Relaxed surfaces of Pr4Th6H6Se15 (P63/m)

Miller indices refer to the conventional cell with roughly a = 19.7 Å, c = 4.2 Å. A slab's termination, or an adsorbate's site, needn't be the most stable one. Unless it was free, the lattice is the bulk crystal's, which may come from another functional.

A (10-10) slab (12 H, 8 Pr, 30 Se and 12 Th atoms), relaxed in r2SCAN:
62
Lattice="4.1755 0 0 0 19.5343 0 0 0 32.8661" pbc="T T F"
Se 3.132 6.314 7.543
Se 3.132 2.855 8.57
Th 1.044 5.325 9.089
Se 3.132 18.709 9.225
Th 1.044 1.281 9.869
Se 3.132 14.803 9.912
Se 1.044 8.167 10.195
Se 3.132 11.19 10.349
Pr 1.044 16.909 10.573
H 1.044 3.409 10.673
Th 1.044 12.953 11.218
Se 3.132 5.512 11.404
H 1.044 19.116 11.436
Th 3.132 8.567 12.085
Se 3.132 1.704 12.184
H 1.044 15.178 12.159
Pr 1.044 3.982 12.924
Se 3.132 17.316 12.941
Se 1.044 10.597 13.225
Se 3.132 13.587 13.462
Pr 1.044 -0.001 13.701
Se 1.044 6.952 13.946
Th 1.044 15.543 14.411
H 1.044 2.151 14.541
H 3.132 8.892 14.622
Se 3.132 4.162 15.196
H 1.044 17.727 15.151
Pr 3.132 11.112 15.342
Se 3.132 0.446 15.987
Th 3.132 7.109 16.068
Se 1.044 13.183 16.363
Se 3.132 16.119 16.503
Th 1.044 2.658 16.798
Se 1.044 9.321 16.879
Pr 1.044 18.19 17.524
Se 1.044 5.605 17.67
H 3.132 11.575 17.715
H 1.044 0.875 18.244
H 3.132 7.616 18.325
Th 3.132 13.759 18.456
Se 3.132 2.815 18.92
Pr 3.132 9.768 19.165
Se 1.044 15.715 19.405
Se 3.132 18.704 19.641
Pr 3.132 5.786 19.942
Se 1.044 11.985 19.925
Se 1.044 8.063 20.682
H 3.132 14.123 20.708
Th 1.044 1.201 20.781
H 3.132 10.186 21.43
Se 1.044 4.256 21.462
Th 3.132 16.348 21.648
H 3.132 6.359 22.193
Pr 3.132 12.392 22.293
Se 1.044 18.112 22.517
Se 3.132 1.6 22.671
Th 3.132 8.486 22.997
Se 1.044 14.498 22.954
Se 1.044 10.592 23.641
Th 3.132 4.442 23.777
Se 1.044 6.913 24.296
Se 1.044 3.453 25.323

A (10-11) slab (36 H, 24 Pr, 90 Se and 36 Th atoms), relaxed in r2SCAN:
186
Lattice="19.5343 0 0 9.7672 17.4249 0 0 0 27.8391" pbc="T T F"
Se 20.029 3.878 6.924
Th 17.914 5.407 7.853
Se 13.606 15.599 7.931
Se 15.149 4.501 8.014
H 10.499 10.627 8.045
Se 17.761 14.703 8.017
Se 25.78 13.024 8.107
Se 21.872 13.803 8.184
Se 16.24 0.354 8.335
Se 15.126 11.291 8.354
Se 8.784 2.409 8.57
Se 4.527 3.388 8.578
Se 23.222 9.873 8.64
Se 12.769 1.859 8.793
Se 19.078 10.652 8.825
H 7.992 8.758 8.897
Pr 8.377 11.263 8.905
H 6.961 6.324 8.974
H 11.955 8.171 8.971
H 11.474 5.498 9.137
Th 12.558 10.557 9.139
Se 20.147 6.794 9.222
Se 16.597 7.654 9.229
Th 4.377 0.436 9.328
Th 21.285 3.977 9.476
H 15.983 16.465 9.503
Th 18.158 17.038 9.499
Th 5.703 8.18 9.619
H 20.012 15.747 9.6
Pr 22.278 16.317 9.569
Pr 13.891 6.524 9.7
Pr 15.411 14.084 9.744
Pr 9.809 7.207 9.752
H 24.092 14.769 9.806
Th 26.323 15.406 9.814
H 9.232 5.028 9.998
Pr 19.547 13.303 9.972
Se 18.145 3.82 10.107
Th 23.57 12.498 10.064
Th 15.395 2.34 10.179
Pr 6.935 4.145 10.228
Th 10.912 3.36 10.311
H 17.252 12.54 10.276
Se 9.121 13.548 10.325
H 21.43 11.781 10.412
Th 16.911 10.322 10.611
Se 12.517 12.92 10.552
Se 2.175 1.407 10.736
Pr 20.928 9.507 10.764
Se 6.438 10.566 10.985
H 18.632 8.759 11.101
Se 6.53 1.286 11.222
Se 13.934 9.228 11.229
Se 10.235 9.972 11.162
Se 10.497 0.566 11.324
Se 24.369 17.17 11.44
Th 18.308 6.479 11.642
Se 23.422 7.535 11.592
Se 28.182 16.716 11.551
Se 13.902 15.984 11.714
Se 7.564 7.056 11.813
Se 15.288 5.437 11.917
Se 17.721 15.289 11.907
Se 11.529 6.291 11.963
Se 21.771 14.483 12.027
Se 20.777 4.736 12.144
Se 25.553 13.838 12.235
Th 10.969 15.008 12.205
Se 4.993 4.085 12.509
Se 15.32 12.259 12.518
Se 12.905 2.84 12.56
Se 8.944 3.467 12.581
Se 19.07 11.519 12.643
H 10.658 12.683 12.707
Se 16.735 2.042 12.758
Se 22.987 10.934 12.765
Pr 8.43 11.965 12.907
Th 12.441 11.256 13.072
Se 16.697 8.592 13.298
H 7.964 9.665 13.341
Th 4.241 1.216 13.39
Se 20.345 7.931 13.433
Th 8.375 0.539 13.466
Th 5.759 8.986 13.544
H 11.969 9.021 13.457
Pr 22.203 17.243 13.534
H 15.956 17.189 13.613
Pr 9.779 8.235 13.718
H 19.879 16.458 13.741
Se 11.357 17.363 13.748
Pr 13.811 7.506 13.789
Th 26.223 16.632 13.792
H 5.358 6.758 13.933
H 23.943 15.67 13.906
Th 22.613 5.796 14.047
Pr 15.49 14.922 14.05
Se 17.944 5.065 14.091
H 9.422 5.969 14.098
Pr 19.523 14.193 14.121
H 13.346 5.239 14.226
Pr 7.099 5.185 14.305
Th 23.542 13.441 14.295
Th 15.294 3.787 14.449
Th 11.159 4.464 14.373
H 17.332 13.407 14.382
Se 8.957 14.497 14.406
H 21.338 12.762 14.498
Se 12.604 13.836 14.542
Th 16.86 11.172 14.767
Pr 20.872 10.462 14.932
Se 2.799 2.961 15.081
H 18.644 9.744 15.132
Se 25.849 11.494 15.074
Se 10.232 10.909 15.197
Se 14.542 0.918 15.33
Se 10.59 1.535 15.258
Se 6.629 2.163 15.279
Se 13.981 10.169 15.322
Th 18.332 7.42 15.634
Se 23.283 8.589 15.604
Se 18.291 0.267 15.695
Se 7.53 7.945 15.812
Se 11.58 7.139 15.932
Se 17.772 16.137 15.876
Se 14.014 16.991 15.922
Se 21.738 15.372 16.026
Se 15.4 6.443 16.125
Se 25.414 14.893 16.247
Th 10.993 15.949 16.197
Se 20.654 5.712 16.288
Se 4.932 5.257 16.399
Se 9.037 4.437 16.515
Se 13.005 3.717 16.617
Se 15.367 13.199 16.61
Se 19.067 12.455 16.677
H 10.669 13.668 16.738
Se 22.864 11.862 16.854
Se 17.36 3.595 17.103
Pr 8.374 12.921 17.075
Th 12.39 12.106 17.228
Se 16.784 9.508 17.287
H 7.872 10.647 17.427
Th 8.622 1.643 17.528
Se 20.18 8.879 17.514
Pr 12.6 0.858 17.611
H 12.049 9.887 17.563
Se 1.389 1.183 17.732
Th 4.139 2.663 17.66
Th 5.732 9.93 17.775
H 20.069 17.399 17.841
Pr 9.755 9.125 17.867
Th 22.513 7.022 18.025
H 5.21 7.659 18.033
Pr 13.891 8.344 18.095
Pr 19.492 15.221 18.087
Pr 15.41 15.904 18.139
H 9.29 6.681 18.239
Th 23.599 14.248 18.22
Th 11.144 5.389 18.34
H 13.318 5.962 18.336
Pr 7.023 6.11 18.27
Th 17.783 1.026 18.363
Th 15.157 4.567 18.511
Se 12.704 14.773 18.611
Se 9.155 15.633 18.617
Th 16.744 11.87 18.7
H 17.827 16.929 18.702
Pr 20.925 11.164 18.934
H 21.309 13.67 18.942
H 17.346 14.257 18.868
H 22.34 16.104 18.865
Se 6.765 3.143 19.046
Se 10.224 11.776 19.014
Se 25.614 12.555 19.199
Se 15.007 1.615 19.261
Se 10.751 2.593 19.269
Se 3.294 4.648 19.505
Se 14.175 11.137 19.485
Se 7.43 8.624 19.655
Se 23.055 9.404 19.732
Se 4.385 0.502 19.825
Se 11.541 7.725 19.822
H 18.802 11.801 19.795
Se 15.696 6.829 19.908
Th 11.388 17.021 19.986
Se 19.039 1.125 20.915

A (21-31) slab (36 H, 24 Pr, 90 Se and 36 Th atoms), relaxed in r2SCAN:
186
Lattice="19.9756 0 0 7.8058 19.7585 0 0 0 26.1154" pbc="T T F"
Se 13.369 4.262 7.608
Se 17.082 1.616 7.835
Se 18.273 11.425 7.816
H 11.257 7.261 7.99
Se 12.045 16.909 7.963
Se 15.449 8.527 8.186
H 4.951 12.266 8.229
Se 18.457 19.704 8.248
Se 4.398 5.151 8.427
Th 9.093 7.646 8.529
Se 22.343 8.226 8.49
Th 9.472 16.006 8.515
Th 22.802 13.059 8.577
H 15.944 12.975 8.69
H 8.959 13.759 8.733
H 8.611 1.921 8.762
Pr 10.738 2.8 8.773
Se 8.859 18.706 8.783
Se 8.83 10.631 8.863
Pr 17.845 14.16 8.856
Se 23.014 15.703 8.913
Pr 3.936 0.017 8.987
Th 13.324 6.95 9.071
Se 22.179 19.322 9.074
Se 8.522 4.955 9.203
Se 2.149 2.3 9.307
H 22.471 10.977 9.275
Se 15.893 16.636 9.296
Th 14.77 2.435 9.541
Th 20.154 9.882 9.498
Pr 6.853 12.779 9.525
Th 19.202 1.322 9.553
Se 6.499 7.96 9.606
H 12.517 1.716 9.74
Se 12.621 10.148 9.674
Th 15.62 11.005 9.685
H 13.706 18.736 9.711
Pr 15.995 19.72 9.806
Th 21.961 5.391 9.945
Se 6.807 15.841 9.953
Se 19.186 4.044 10.108
Se 20.438 12.976 10.071
Se 19.571 16.419 10.167
Se 13.493 13.704 10.338
Pr 4.088 9.66 10.409
Se 5.803 2.042 10.489
H 6.308 10.783 10.454
Pr 10.839 12.35 10.46
H 26.591 18.854 10.536
Pr 24.33 18.015 10.571
Se 12.144 4.647 10.651
Se 19.861 7.261 10.722
Th 13.4 16.568 10.74
Th 19.841 19.369 10.739
Th 5.851 5.117 10.757
Se 10.273 7.742 10.947
Se 10.379 15.548 11.037
H 17.624 18.646 10.967
H 3.727 4.256 11.084
Se 24.127 12.918 11.101
Se 15.855 4.523 11.171
Se 17.921 10.08 11.204
Se 16.863 1.165 11.374
Se 17.051 13.499 11.468
Se 9.789 1.876 11.606
H 10.185 10.491 11.605
Se 11.269 18.879 11.638
Se 14.061 7.449 11.72
Th 8.01 9.665 11.665
H 24.016 15.926 11.712
Se 3.665 7.044 11.811
Th 21.776 15.158 11.767
Th 8.318 17.867 11.756
H 14.982 15.601 12.033
Pr 17.205 16.532 12.033
H 7.517 3.991 12.075
Se 21.599 10.144 12.089
Pr 3.236 2.234 12.153
Pr 9.711 4.947 12.179
Se 8.016 12.7 12.221
Se 20.346 0.974 12.414
Se 13.474 1.764 12.458
Se 14.831 10.752 12.488
Se 22.023 17.984 12.49
Th 12.215 9.439 12.65
H 21.51 13.096 12.742
Se 14.956 18.698 12.666
Se 21.283 4.463 12.836
H 7.991 15.844 12.764
Th 18.349 3.414 12.896
Se 7.467 6.904 12.913
Pr 25.815 14.899 12.9
Th 19.245 12.037 13.021
Th 13.724 4.839 13.094
Pr 7.153 1.977 13.215
Se 5.526 9.973 13.203
Th 14.62 13.463 13.22
Se 11.686 12.413 13.279
H 5.002 1.033 13.352
H 11.459 3.781 13.374
Se 25.819 17.937 13.449
Th 20.754 7.438 13.465
Se 18.138 6.124 13.627
Se 18.751 18.651 13.626
Se 19.495 15.113 13.657
Se 12.623 15.902 13.702
Se 4.977 4.176 13.895
Pr 23.258 11.93 13.937
Se 11.37 6.733 14.026
H 5.477 12.885 14.04
Pr 9.757 14.643 13.962
Pr 15.764 0.345 14.082
H 17.986 1.275 14.082
Th 11.192 1.719 14.348
Se 9.328 9.833 14.304
H 8.953 0.95 14.403
Se 18.908 9.427 14.395
Th 12.481 18.768 14.36
H 2.808 6.385 14.51
Th 4.983 7.212 14.451
Se 23.18 15.001 14.51
Se 9.53 17.757 14.477
Se 15.917 3.378 14.647
Se 16.106 15.711 14.741
Se 15.048 6.797 14.912
Se 17.114 12.354 14.945
Se 8.842 3.958 15.015
H 9.267 12.621 15.032
Se 2.614 1.328 15.079
H 23.151 17.989 15.148
Se 22.696 9.135 15.168
Th 19.569 0.309 15.376
Se 13.108 9.615 15.393
Th 7.142 11.759 15.358
Th 20.934 17.266 15.377
Se 20.825 12.23 15.464
Pr 16.444 18.62 15.545
Se 7.19 14.835 15.626
H 14.184 17.781 15.579
Pr 2.154 4.527 15.655
H 6.685 6.093 15.662
Pr 8.906 7.217 15.706
Se 19.476 3.173 15.777
Se 13.398 0.458 15.949
Se 12.53 3.901 16.044
Se 13.783 12.832 16.007
Se 6.186 1.035 16.163
Th 11.008 11.485 16.171
Pr 24.78 16.915 16.31
Th 17.349 5.872 16.43
Se 20.348 6.729 16.441
H 20.452 15.161 16.376
H 7.094 17.899 16.404
Se 6.495 8.917 16.509
Pr 6.141 4.097 16.59
Th 12.814 6.995 16.617
Th 18.198 14.441 16.575
Th 13.767 15.555 16.562
Se 17.076 0.241 16.819
H 10.498 5.9 16.841
Se 10.844 14.576 16.808
Se 24.447 11.922 16.913
Th 19.645 9.927 17.045
Se 18.596 17.313 17.041
Pr 9.057 16.86 17.129
Se 9.955 1.173 17.202
Pr 15.124 2.717 17.26
Se 4.163 6.246 17.252
Pr 22.231 14.077 17.342
Se 11.94 17.93 17.332
H 4.034 3.117 17.382
H 17.025 3.902 17.425
H 24.358 14.956 17.354
Th 10.167 3.817 17.539
Th 3.521 0.871 17.6
Se 10.626 8.651 17.625
Th 3.9 9.231 17.586
Se 8.595 11.726 17.689
H 8.042 4.61 17.886
Se 17.52 8.35 17.93
Se 22.318 16.931 17.867
H 21.712 9.615 18.126
Se 8.754 19.726 18.153
Se 14.696 5.451 18.3
Se 15.887 15.261 18.281
Se 19.6 12.614 18.507
